Relaxed structures: amorphous SiO2/HfO2 with an oxide layer of 50% Sr and 50% Tc

Each slab has the added oxide between SiO2 below and HfO2 above. Learned potentials melted, quenched and relaxed it. DFT then relaxed only its middle, for up to 12 steps.

A slab (Hf24O114Si24Sr4Tc4), relaxed in r2SCAN:
170
Lattice="10.5 0 0 0 10.5 0 0 0 31" pbc="T T F"
O 4.412 6.795 5.372
O 7.144 5.593 5.473
O 6.762 8.245 5.511
O 9.366 8.758 5.52
O 7.743 0.365 5.706
O 1.712 7.989 5.702
O 1.966 5.513 5.908
Si 6.051 6.814 5.887
O 9.973 4.476 5.954
Si 2.872 6.86 6.092
Si 7.913 9.271 6.1
O 7.751 3.126 6.25
Si 8.308 4.665 6.277
Si 0.274 8.526 6.34
O 5.55 1.588 6.381
Si 7.18 1.645 6.581
Si 0.908 4.649 6.813
O 0.64 10.018 6.831
O 3.124 0.401 6.932
O 1.903 3.441 7.336
Si 4.538 0.977 7.499
O 5.881 6.712 7.498
O 10.245 7.582 7.539
O 8.402 5.485 7.674
O 3.268 7.054 7.67
O 7.734 9.245 7.749
Si 1.796 0.036 7.802
O 4.245 4.676 7.874
O 7.498 1.3 8.159
O 0.429 5.288 8.246
Si 3.195 3.532 8.348
Si 4.544 6.226 8.257
Si 9.655 6.299 8.324
O 5.365 10.351 8.35
O 4.045 2.17 8.457
O 1.057 1.199 8.696
Si 6.973 10.341 8.708
O 2.264 9.379 8.847
O 2.507 3.362 9.813
O 4.693 6.544 9.768
O 9.051 6.684 9.784
Si 1.761 1.901 10.056
O 7.387 10.168 10.249
Si 2.073 9.625 10.465
O 2.729 0.66 10.659
O 0.561 9.972 11.025
O 0.675 2.357 11.153
Si 8.242 6.619 11.193
O 2.562 8.275 11.228
O 6.697 6.037 11.271
Si 5.198 6.697 11.264
O 5.228 8.26 11.655
O 8.079 8.125 11.778
Si 7.731 9.71 11.773
O 1.234 6.116 12.07
O 3.94 6.055 12.073
O 9.075 5.713 12.219
Si 2.579 6.971 12.261
O 9.025 10.335 12.501
Si 0.143 10.42 12.555
Si 1.034 2.68 12.736
O 6.442 10.169 12.695
O 2.563 2.647 13.131
Si 0.018 5.595 13.062
Si 5.396 8.94 13.144
O 0.228 3.984 13.238
O 0.33 1.331 13.381
O 1.145 9.497 13.431
O 3.977 9.745 13.589
Sr 4.575 1.816 13.655
O 2.726 7.505 13.786
O 6.014 7.934 14.166
Si 2.523 9.053 14.2
O 10.304 6.43 14.369
Sr 8.025 6.822 14.804
O 4.794 3.839 15.341
O 6.74 10.489 15.628
O 2.319 9.425 15.717
O 4.186 0.96 16.047
O 8.589 4.713 16.09
O 9.773 9.455 16.061
Sr 1.051 0.979 16.151
O 9.188 1.988 16.212
Tc 5.396 10.368 16.646
O 2.447 3.176 16.683
O 4.806 8.782 16.72
Tc 3.88 4.096 16.781
O 3.498 5.744 16.976
Tc 8.922 3.403 17.149
O 8.035 7.784 17.165
Tc 9.393 8.737 17.559
Sr 2.467 8.319 17.836
O 7.568 3.205 18.118
O 4.83 3.589 18.127
O 10.363 3.657 18.092
O 0.007 7.475 18.177
O 0.725 10.281 18.172
O 5.779 0.283 18.273
O 8.83 9.74 18.835
O 3.993 8.69 19.886
O 9.438 1.835 19.991
O 1.452 1.875 20.046
Hf 0.232 0.21 20.053
O 4.157 1.763 20.069
O 9.399 5.226 20.053
O 1.443 5.256 20.052
O 4.135 5.353 20.098
O 6.601 5.37 20.065
O 6.625 1.79 20.226
O 1.187 8.674 20.164
O 6.547 8.757 20.201
Hf 0.183 6.828 20.312
Hf 5.343 0.081 20.395
Hf 0.058 3.53 20.361
Hf 5.302 3.538 20.358
Hf 5.27 7.033 20.506
O 9.027 7.26 21.369
O 9.079 10.332 21.409
Hf 7.945 5.279 21.523
Hf 8.074 1.727 21.556
Hf 2.757 1.767 21.581
Hf 2.755 5.264 21.625
Hf 2.655 8.791 21.581
Hf 7.835 8.82 21.736
O 3.83 3.527 21.784
O 9.044 3.517 21.784
O 3.829 10.462 21.758
O 1.347 0.062 21.934
O 3.789 7.082 21.884
O 1.328 3.547 22.015
O 6.563 3.63 21.996
O 1.297 6.943 22.022
O 6.591 0.053 22.068
O 6.576 6.991 22.08
O 10.115 1.783 23.65
O 10.114 5.282 23.65
O 10.113 8.782 23.65
O 4.861 1.784 23.674
O 4.86 5.284 23.673
O 4.86 8.783 23.674
O 2.143 1.776 23.859
O 7.388 1.786 23.857
O 2.142 5.278 23.856
O 7.387 5.283 23.858
O 2.143 8.779 23.859
O 7.385 8.784 23.86
Hf 1.028 0.028 24.138
Hf 1.028 3.527 24.135
Hf 1.028 7.029 24.135
Hf 6.273 0.034 24.155
Hf 6.273 3.533 24.156
Hf 6.273 7.032 24.155
Hf 8.865 1.783 25.238
Hf 8.865 5.282 25.237
Hf 8.864 8.782 25.237
Hf 3.608 1.777 25.257
Hf 3.607 5.278 25.255
Hf 3.608 8.777 25.257
O 4.903 0.031 25.629
O 10.156 0.032 25.605
O 4.904 3.531 25.631
O 10.159 3.529 25.606
O 4.904 7.029 25.63
O 10.157 7.033 25.604
O 2.46 0.027 25.678
O 7.717 0.035 25.672
O 2.46 3.528 25.673
O 7.719 3.534 25.674
O 2.46 7.027 25.673
O 7.718 7.032 25.672

A slab (Hf24O114Si24Sr4Tc4), relaxed in r2SCAN:
170
Lattice="10.5 0 0 0 10.5 0 0 0 31" pbc="T T F"
O 4.008 6.889 5.361
O 0.987 2.714 5.499
O 1.86 5.415 5.487
O 1.375 8.033 5.545
O 0.278 0.039 5.691
O 5.607 4.732 5.731
O 6.736 7.254 5.745
O 9.162 8.438 5.899
Si 2.464 6.873 5.957
O 5.872 1.86 6.082
Si 0.933 4.253 6.12
Si 5.41 6.345 6.055
O 9.908 4.815 6.226
Si 0.179 8.973 6.198
O 6.916 9.828 6.344
Si 1.073 1.298 6.35
Si 6.163 3.413 6.548
Si 7.649 8.38 6.536
O 2.594 0.757 6.572
O 7.766 3.491 6.567
Si 6.219 0.589 7.079
Si 8.824 4.387 7.366
O 1.383 4.031 7.65
O 2.664 7.051 7.577
O 5.21 6.527 7.653
O 4.829 0.07 7.775
O 0.377 8.959 7.796
O 0.527 1.597 7.88
Si 3.307 0.58 8.027
O 5.564 3.476 8.049
O 8.032 5.595 8.046
O 7.77 8.082 8.147
O 7.292 1.156 8.191
Si 3.836 6.4 8.504
O 3.392 2.081 8.649
Si 0.557 3.048 8.629
O 9.531 3.603 8.607
O 3.46 4.846 8.627
Si 4.21 3.451 8.913
Si 8.295 6.839 9.027
O 2.446 10.055 8.989
O 9.929 6.845 9.072
Si 0.172 8.261 9.25
O 3.937 7.525 9.671
Si 7.381 1.428 9.807
O 1.175 3.104 10.111
O 1.492 8.055 10.138
Si 2.9 8.841 10.072
O 9.644 9.087 10.204
O 4.638 3.337 10.419
O 7.593 6.75 10.44
O 8.733 0.913 10.475
O 7.202 2.953 10.518
O 5.998 0.947 10.629
Si 5.725 2.479 11.201
Si 9.648 10.31 11.226
O 0.647 0.357 11.442
O 3.648 9.312 11.373
Sr 5.613 7.71 11.529
Si 1.284 3.86 11.605
O 0.119 4.91 11.749
Sr 8.313 4.876 11.701
O 2.832 4.314 11.877
O 5.323 5.479 12.159
Si 4.296 4.361 12.629
O 1.004 2.641 12.695
O 5.27 2.901 12.675
O 9.046 9.957 12.71
O 2.887 0.808 12.842
Si 1.294 1.081 12.752
O 5.418 9.504 13.309
Tc 3.748 9.823 13.608
O 2.867 8.388 13.752
O 8.693 6.083 13.924
O 0.594 0.389 14.05
O 3.859 4.52 14.17
Si 9.755 9.971 14.211
O 10.375 8.351 14.327
O 0.841 5.71 14.589
Tc 10.008 6.674 14.832
O 3.754 10.433 15.173
O 8.958 10.223 15.52
Si 3.76 4.185 15.709
O 2.276 3.321 15.86
O 9.919 3.323 16.281
O 4.929 3.437 16.407
O 3.36 5.635 16.44
O 9.586 6.615 16.505
Tc 0.93 3.14 17.02
Sr 6.976 2.922 17.407
O 5.841 6.279 17.393
O 1.025 1.591 17.706
Tc 4.268 6.131 17.974
Sr 9.375 9.982 17.961
O 1.129 4.352 18.207
O 3.54 7.615 18.356
O 7.798 8.083 18.397
O 7.826 1.108 18.632
O 7.996 4.783 18.61
Hf 8.971 6.579 18.741
O 3.913 4.742 18.916
O 0.209 7.438 19.125
O 5.398 6.464 20.027
O 0.382 10.133 20.026
O 3.171 2.656 20.134
O 5.656 9.907 20.095
O 0.606 2.728 20.157
O 6.117 2.842 20.158
Hf 6.734 8.143 20.217
O 2.905 9.841 20.164
Hf 7.093 0.915 20.424
Hf 1.651 8.191 20.435
Hf 1.991 4.341 20.524
Hf 7.01 4.779 20.472
O 2.427 6.308 20.491
O 8.073 6.603 20.528
Hf 1.916 1.076 20.558
O 8.136 9.477 20.787
O 8.48 4.088 21.421
O 8.687 1.276 21.59
Hf 4.612 2.774 21.681
Hf 4.378 9.824 21.733
Hf 9.808 9.983 21.742
Hf 9.922 2.907 21.782
Hf 4.238 6.37 21.791
O 3.422 4.463 21.907
O 3.265 8.134 21.949
O 3.346 1.082 22.02
O 0.79 4.419 22.118
O 5.835 4.685 22.139
O 5.829 8.085 22.105
O 0.541 8.356 22.05
O 0.683 1.067 22.203
O 5.859 1.08 22.163
O 4.712 2.853 23.843
O 9.962 2.857 23.832
O 4.712 6.353 23.844
O 9.966 6.358 23.829
O 4.708 9.86 23.844
O 9.962 9.867 23.829
O 1.994 2.858 24.035
O 7.24 2.855 24.038
O 1.994 6.355 24.031
O 7.24 6.358 24.03
O 1.991 9.859 24.037
O 7.238 9.858 24.031
Hf 0.877 1.109 24.317
Hf 6.123 1.106 24.327
Hf 0.879 4.605 24.314
Hf 6.127 4.606 24.324
Hf 0.881 8.107 24.313
Hf 6.125 8.107 24.324
Hf 3.463 2.854 25.43
Hf 8.717 2.855 25.42
Hf 3.462 6.352 25.427
Hf 8.716 6.358 25.414
Hf 3.462 9.856 25.43
Hf 8.715 9.858 25.416
O 4.759 1.105 25.805
O 7.57 1.104 25.849
O 10.011 1.109 25.793
O 4.76 4.602 25.8
O 7.571 4.61 25.845
O 10.01 4.608 25.785
O 2.318 8.104 25.845
O 4.761 8.105 25.8
O 7.572 8.108 25.844
O 10.013 8.11 25.782
O 2.316 1.107 25.851
O 2.315 4.607 25.851

A slab (Hf24O114Si24Sr4Tc4), relaxed in r2SCAN:
170
Lattice="10.5 0 0 0 10.5 0 0 0 31" pbc="T T F"
O 7.545 0.778 5.311
O 10.329 0.141 5.427
O 1.851 8.677 5.538
O 4.796 1.503 5.654
O 2.276 0.732 5.804
O 6.737 3.185 5.823
O 2.401 5.958 5.756
Si 8.825 0.057 6.039
O 4.416 7.71 6.04
O 8.548 8.969 6.034
Si 6.364 1.635 6.068
Si 1.202 10.078 6.132
O 6.147 5.694 6.234
Si 2.773 7.508 6.192
O 2.776 3.269 6.314
Si 3.366 1.736 6.421
Si 2.027 4.667 6.724
O 0.393 4.509 6.77
Si 6.69 4.343 6.935
O 9.346 6.672 6.975
Si 5.548 6.995 6.996
Si 8.456 7.984 7.3
O 8.212 4.478 7.478
O 6.854 7.806 7.508
O 8.913 0.657 7.571
O 6.475 1.238 7.65
Si 9.656 5.201 7.586
O 0.888 9.844 7.722
O 2.497 7.604 7.791
O 3.584 1.217 7.937
O 5.593 3.934 8.077
O 2.55 5.073 8.212
O 4.798 6.534 8.356
Si 7.773 1.135 8.633
O 9.142 8.653 8.604
Si 3.217 6.475 8.702
Si 0.05 9.358 9.025
O 10.115 5.268 9.133
O 8.232 2.534 9.313
Si 3.936 1.063 9.48
Si 5.302 3.688 9.655
O 7.416 0.199 9.909
O 5.14 2.082 9.88
O 0.851 8.276 9.937
O 4.388 10.094 10.039
O 10.276 0.088 10.068
O 3.075 6.799 10.242
O 2.569 1.451 10.273
O 3.932 4.241 10.298
O 6.604 4.314 10.408
Si 7.854 3.315 10.699
Si 10.359 5.031 10.716
O 1.358 4.468 11.007
O 9.187 4.034 11.244
Si 7.32 0.628 11.49
Si 2.879 4.278 11.547
O 10.2 6.45 11.461
Si 0.557 7.81 11.478
Si 4.596 9.802 11.646
Si 10.205 0.033 11.706
O 7.189 2.235 11.709
Si 3.302 7.063 11.814
Si 2.422 1.383 11.889
O 4.439 8.215 12
O 6.072 10.305 12.113
O 8.735 0.405 12.229
O 10.296 9.007 12.209
O 0.893 1.003 12.27
O 1.91 7.654 12.339
O 3.463 0.225 12.395
O 2.883 2.877 12.411
O 3.447 5.549 12.437
O 8.098 6.082 13.864
O 0.378 4.929 14.049
O 1.156 9.764 14.723
O 3.228 8.183 15.139
O 3.433 0.608 15.233
Tc 7.185 5.886 15.249
O 5.839 6.993 15.175
O 6.613 4.276 15.317
O 2.154 3.673 15.678
Tc 0.734 4.66 15.668
Tc 2.528 9.727 15.69
Sr 4.568 2.771 15.882
O 9.943 3.775 16.335
O 0.841 6.272 16.406
O 8.131 6.284 16.652
O 4.179 5.261 16.771
Hf 4.386 7.293 16.806
O 6.207 1.131 16.882
O 8.814 1.424 17.061
O 3.946 9.267 17.222
O 1.618 10.043 17.248
O 7.504 9.487 17.841
Tc 7.518 0.723 17.924
O 5.87 7.257 18.026
O 3.763 2.703 18.177
Sr 0.415 1.967 18.302
O 1.361 4.545 18.273
O 2.814 7.182 18.259
Hf 3.376 4.546 18.408
O 9.801 7.765 18.501
Hf 0.918 6.582 18.564
Hf 7.764 7.379 18.611
Hf 2.828 9.367 18.925
O 9.232 0.339 19.368
O 6.952 1.592 19.36
O 1.827 0.483 19.689
O 4.457 9.96 19.84
O 8.045 5.892 19.866
O 4.459 4.846 20.04
O 1.292 8.374 20.043
O 7.99 8.423 20.343
Hf 9.828 9.197 20.285
Sr 4.619 1.968 20.395
O 1.15 5.808 20.411
O 0.091 2.522 20.847
Hf 1.476 0.996 21.548
Sr 8.328 1.669 21.499
O 2.57 2.662 21.515
O 3.442 7.665 21.452
Hf 1.07 4.084 21.587
Hf 4.722 5.954 21.633
O 6.032 7.537 21.55
Hf 4.905 9.24 21.647
Hf 8.064 6.69 21.657
O 9.971 7.646 21.774
Hf 1.474 7.209 21.86
O 10.185 10.46 21.972
O 6.301 0.063 22.104
O 9.927 5.061 22.216
O 6.541 5.203 22.174
O 2.756 5.366 22.231
O 3.056 10.358 22.156
O 1.219 3.665 23.778
O 4.72 3.665 23.775
O 8.223 3.667 23.774
O 1.212 8.916 23.771
O 4.721 8.915 23.771
O 8.231 8.917 23.771
O 1.219 0.944 23.965
O 4.721 0.94 23.966
O 8.222 0.943 23.962
O 1.218 6.191 23.967
O 4.719 6.19 23.968
O 8.22 6.193 23.963
Hf 2.967 5.076 24.261
Hf 6.47 5.076 24.258
Hf 9.968 5.074 24.258
Hf 2.968 10.329 24.254
Hf 6.473 10.328 24.252
Hf 9.97 10.324 24.256
Hf 1.219 2.409 25.36
Hf 4.721 2.412 25.357
Hf 8.222 2.41 25.356
Hf 1.217 7.663 25.355
Hf 4.72 7.662 25.354
Hf 8.222 7.662 25.354
O 2.97 3.705 25.733
O 6.472 3.704 25.729
O 9.966 3.702 25.732
O 2.966 8.956 25.722
O 6.473 8.955 25.722
O 9.971 8.954 25.733
O 2.97 1.263 25.781
O 6.471 1.263 25.78
O 9.97 1.259 25.783
O 2.968 6.516 25.783
O 6.47 6.515 25.781
O 9.967 6.511 25.783

A slab (Hf24O114Si24Sr4Tc4), relaxed in r2SCAN:
170
Lattice="10.5 0 0 0 10.5 0 0 0 31" pbc="T T F"
O 3.939 5.173 5.421
O 6.318 6.711 5.398
O 8.316 8.392 5.577
O 9.181 1.003 5.718
O 1.421 1.264 5.652
O 1.202 4.577 5.716
O 3.978 0.631 5.853
O 8.992 4.563 5.915
O 10.44 6.802 5.924
O 5.67 9.144 5.885
O 0.269 9.429 5.853
O 6.534 1.057 6.077
Si 5.37 5.598 6.09
Si 0.126 0.5 6.236
O 6.305 4.277 6.246
Si 6.825 8.054 6.159
Si 2.709 4.539 6.309
Si 9.786 8.22 6.283
Si 10.389 5.257 6.397
Si 5.329 0.082 6.527
Si 2.78 1.459 6.521
O 3.137 3.019 6.606
Si 7.97 1.132 6.8
Si 7.769 4.099 6.905
O 8.038 2.604 7.435
O 4.993 6.322 7.49
O 2.613 5.385 7.693
O 0.086 0.824 7.848
O 7.034 8.044 7.788
O 9.595 8.329 7.898
O 8.042 10.459 7.911
O 2.591 0.856 8.022
O 10.423 5.112 8.032
O 5.168 0.045 8.15
O 7.86 4.992 8.254
Si 3.793 6.082 8.534
Si 8.206 8.943 8.477
Si 1.27 0.757 8.949
O 3.05 7.47 9.032
Si 9.235 4.966 9.124
O 1.381 9.743 9.528
Si 4.898 0.184 9.757
O 9.404 3.518 9.8
O 4.456 5.351 9.81
Si 2.474 8.639 10.037
O 0.922 1.852 10.076
O 8.348 9.043 10.096
O 4.524 1.679 10.245
O 9.272 6.081 10.242
O 3.825 9.562 10.333
O 6.341 10.431 10.408
O 8.883 1.069 10.575
Si 9.942 2.266 10.633
Si 7.839 10.357 10.957
Si 5.402 5.404 11.239
O 1.698 7.835 11.233
O 6.841 6.28 11.27
O 5.782 3.825 11.387
Sr 2.199 4.715 11.437
Si 8.447 6.265 11.637
Si 4.788 2.51 11.675
O 10.259 2.885 12.114
O 3.398 2.984 12.223
O 4.346 6.018 12.251
O 9.332 7.473 12.286
O 8.603 4.95 12.593
Si 0.498 7.517 12.57
O 7.73 10.424 12.571
O 5.64 1.528 12.669
O 0.978 6.02 12.915
Si 9.123 3.525 13.081
O 7.966 2.484 13.31
Si 7.008 1.142 13.455
Sr 3.215 7.652 13.54
O 1.012 8.576 13.61
O 9.893 3.785 14.554
O 6.865 0.846 14.994
O 3.964 3.084 14.982
O 9.246 9.425 15.062
O 4.041 9.404 15.218
O 4.139 5.909 15.27
O 8.567 6.138 15.509
Tc 9.828 5.054 15.836
Tc 4.391 4.361 15.968
O 0.784 5.845 16.005
O 6.083 4.24 16.404
O 6.957 9.031 16.536
Tc 8.64 9.41 16.605
O 1.817 9.521 16.707
Tc 3.481 9.496 16.818
Sr 6.61 1.732 17.136
O 9.427 4.259 17.307
Sr 6.578 6.683 17.267
O 8.958 0.485 17.351
O 9.344 8.017 17.418
O 4.149 0.51 17.451
O 3.526 4.238 17.45
O 4.107 7.976 17.493
O 7.981 2.481 19.171
O 7.988 6.034 19.152
O 5.297 2.462 19.26
O 5.314 6.04 19.256
O 2.797 9.508 19.268
O 8.007 9.46 19.291
O 2.801 2.478 19.387
O 10.474 2.49 19.38
O 2.818 6.01 19.397
O 10.482 5.987 19.394
O 10.496 9.517 19.404
O 5.275 9.497 19.465
Hf 9.238 0.74 19.632
Hf 9.259 4.233 19.62
Hf 3.957 0.751 19.712
Hf 3.881 4.236 19.674
Hf 3.948 7.756 19.718
Hf 9.266 7.755 19.663
Hf 6.63 2.502 20.81
Hf 6.635 5.992 20.826
Hf 1.361 2.48 20.863
Hf 1.375 6.006 20.865
Hf 1.377 9.509 20.855
Hf 6.668 9.485 20.866
O 7.774 4.254 21.011
O 2.507 0.721 21.14
O 7.773 0.77 21.051
O 2.484 4.241 21.135
O 7.782 7.702 21.083
O 2.5 7.783 21.134
O 5.244 0.807 21.313
O 10.476 0.754 21.306
O 5.229 4.25 21.251
O 10.466 4.237 21.294
O 5.245 7.687 21.314
O 10.49 7.751 21.311
O 1.133 2.49 22.983
O 6.384 2.49 22.985
O 1.134 5.999 22.981
O 6.384 5.995 22.985
O 1.135 9.497 22.982
O 6.384 9.496 22.985
O 3.856 2.5 23.179
O 9.106 2.501 23.179
O 3.857 5.999 23.18
O 9.105 5.999 23.177
O 3.856 9.498 23.178
O 9.108 9.498 23.178
Hf 4.972 0.749 23.468
Hf 10.222 0.749 23.466
Hf 4.971 4.25 23.472
Hf 10.219 4.251 23.468
Hf 10.222 7.749 23.466
Hf 4.971 7.75 23.469
Hf 2.386 2.496 24.568
Hf 7.636 2.497 24.57
Hf 2.385 5.998 24.567
Hf 7.636 5.998 24.57
Hf 2.386 9.498 24.567
Hf 7.638 9.497 24.569
O 1.092 0.749 24.939
O 6.343 0.749 24.941
O 6.343 4.248 24.943
O 1.093 4.25 24.937
O 1.092 7.75 24.939
O 6.343 7.752 24.941
O 3.533 0.748 24.992
O 8.784 0.748 24.992
O 3.533 4.248 24.995
O 8.784 4.25 24.995
O 3.533 7.748 24.993
O 8.785 7.747 24.994

A slab (Hf24O114Si24Sr4Tc4), relaxed in r2SCAN:
170
Lattice="10.5 0 0 0 10.5 0 0 0 31" pbc="T T F"
O 1.486 5.811 5.282
O 2.027 2.975 5.537
O 1.448 0.438 5.575
O 0.643 8.482 5.638
O 9.312 0.175 5.956
O 3.98 1.221 5.953
O 10.128 4.132 6.034
Si 1.259 4.335 5.995
O 6.756 0.891 6.118
Si 1.515 7.2 6.191
O 5.111 9.277 6.199
Si 0.287 9.986 6.197
Si 2.407 1.551 6.271
O 3.102 7.544 6.404
Si 5.26 0.381 6.524
Si 8.188 0.898 6.93
Si 4.492 8.036 7.082
O 7.865 5.227 7.211
O 8.543 2.497 7.257
Si 9.067 4.085 7.29
O 5.612 6.841 7.278
O 1.867 4.511 7.498
O 0.76 6.857 7.597
O 0.387 9.993 7.821
O 2.063 1.444 7.902
O 5.217 0.581 8.124
Si 6.961 6.324 8.077
O 8.077 10.421 8.276
Si 0.943 5.465 8.418
O 10.018 4.666 8.541
O 7.754 7.709 8.509
O 4.125 8.691 8.539
Si 0.948 0.635 8.822
O 10.376 1.788 9.204
Si 4.861 9.972 9.232
Si 7.721 9.19 9.288
O 6.583 5.377 9.393
O 1.553 5.91 9.82
O 6.224 9.41 9.871
O 8.294 3.346 10.048
O 1.333 10.285 10.137
O 3.913 0.199 10.264
Si 9.648 2.51 10.462
Si 7.181 4.402 10.561
O 8.651 9.336 10.616
O 0.216 3.492 11.16
O 3.046 2.517 11.345
Si 1.822 6.337 11.348
O 9.204 1.314 11.435
O 6.06 3.543 11.378
O 1.969 7.971 11.482
Si 3.596 0.988 11.609
O 7.86 5.47 11.626
Si 1.461 9.54 11.583
O 3.092 5.33 11.748
Si 9.064 10.276 11.907
O 0.602 5.844 12.288
O 0.024 9.652 12.331
O 2.541 0.004 12.384
O 5.01 1.202 12.368
Si 3.081 3.817 12.359
O 6.926 8.044 12.488
Si 0.275 4.258 12.61
Si 5.656 2.661 12.701
Tc 7.163 6.472 13.003
O 8.054 10.403 13.171
O 1.733 3.693 13.281
O 4.357 3.483 13.35
O 5.671 5.817 13.387
O 9.53 3.994 13.471
O 6.897 2.362 13.665
Si 7.601 0.978 14.353
O 8.163 6.431 14.373
O 2.392 6.86 15.144
O 8.827 1.502 15.213
O 6.464 0.365 15.341
Sr 8.678 3.95 15.559
Sr 2.413 2.758 15.666
O 0.729 4.728 15.764
O 5.02 6.924 15.905
O 6.33 4.512 15.995
Tc 1.208 6.335 16.207
O 10.38 7.477 16.213
O 3.693 4.63 16.771
Tc 5.192 5.512 16.785
O 2.923 9.148 16.928
O 3.606 1.096 16.977
Hf 5.497 0.519 17.096
O 1.156 1.208 17.257
Sr 9.09 0.77 17.473
O 9.521 3.081 17.74
O 9.018 5.682 17.767
O 1.73 6.275 17.829
Tc 2.119 10.292 17.857
O 8.289 9.099 18.088
O 6.442 1.784 18.218
O 0.63 9.402 18.168
O 5.67 9.45 18.158
O 5.819 5.957 18.338
Hf 9.504 7.621 18.256
Si 9.298 4.353 18.652
O 2.75 0.245 19.457
Sr 1.421 2.465 19.61
O 0.092 4.501 19.638
Hf 6.905 9.265 19.715
O 8.148 4.16 19.827
O 0.147 7.387 19.813
O 8.155 0.598 19.925
O 2.905 7.321 19.945
O 8.133 7.363 19.899
O 2.797 4.299 19.962
O 5.662 3.982 20.13
Hf 6.577 2.118 20.314
Hf 1.576 5.919 20.316
Hf 6.582 5.833 20.431
O 5.594 0.225 20.523
O 5.723 7.792 20.526
O 10.301 2.276 21.307
Hf 4.07 4.014 21.493
Hf 3.988 7.501 21.519
Hf 9.436 7.679 21.538
O 10.427 9.435 21.485
Hf 9.278 0.517 21.589
Hf 3.87 0.621 21.55
Hf 9.382 4.094 21.579
O 5.12 2.257 21.765
O 5.147 5.747 21.808
O 10.494 5.82 21.805
O 2.643 2.211 21.86
O 7.9 9.251 21.916
O 7.848 2.374 21.961
O 7.901 5.702 21.978
O 2.661 5.827 22.048
O 3.116 9.308 22.009
O 3.832 0.539 23.648
O 9.078 0.548 23.637
O 3.835 4.041 23.646
O 9.08 4.046 23.64
O 9.083 7.543 23.641
O 3.836 7.533 23.651
O 1.305 0.534 23.832
O 6.551 0.549 23.84
O 1.305 4.033 23.834
O 6.553 4.051 23.845
O 1.309 7.532 23.839
O 6.554 7.545 23.843
Hf 2.421 2.285 24.126
Hf 7.667 2.298 24.125
Hf 2.423 5.782 24.129
Hf 7.669 5.797 24.129
Hf 2.421 9.285 24.131
Hf 7.666 9.298 24.123
Hf 5.083 0.544 25.234
Hf 10.331 0.536 25.22
Hf 5.082 4.044 25.236
Hf 10.333 4.034 25.224
Hf 5.084 7.541 25.238
Hf 10.334 7.534 25.225
O 0.981 2.282 25.647
O 3.788 2.293 25.603
O 9.039 2.294 25.596
O 0.978 5.781 25.648
O 3.785 5.785 25.611
O 9.037 5.792 25.602
O 0.976 9.284 25.648
O 3.785 9.291 25.61
O 9.036 9.297 25.595
O 6.231 2.295 25.656
O 6.231 5.797 25.662
O 6.228 9.295 25.653
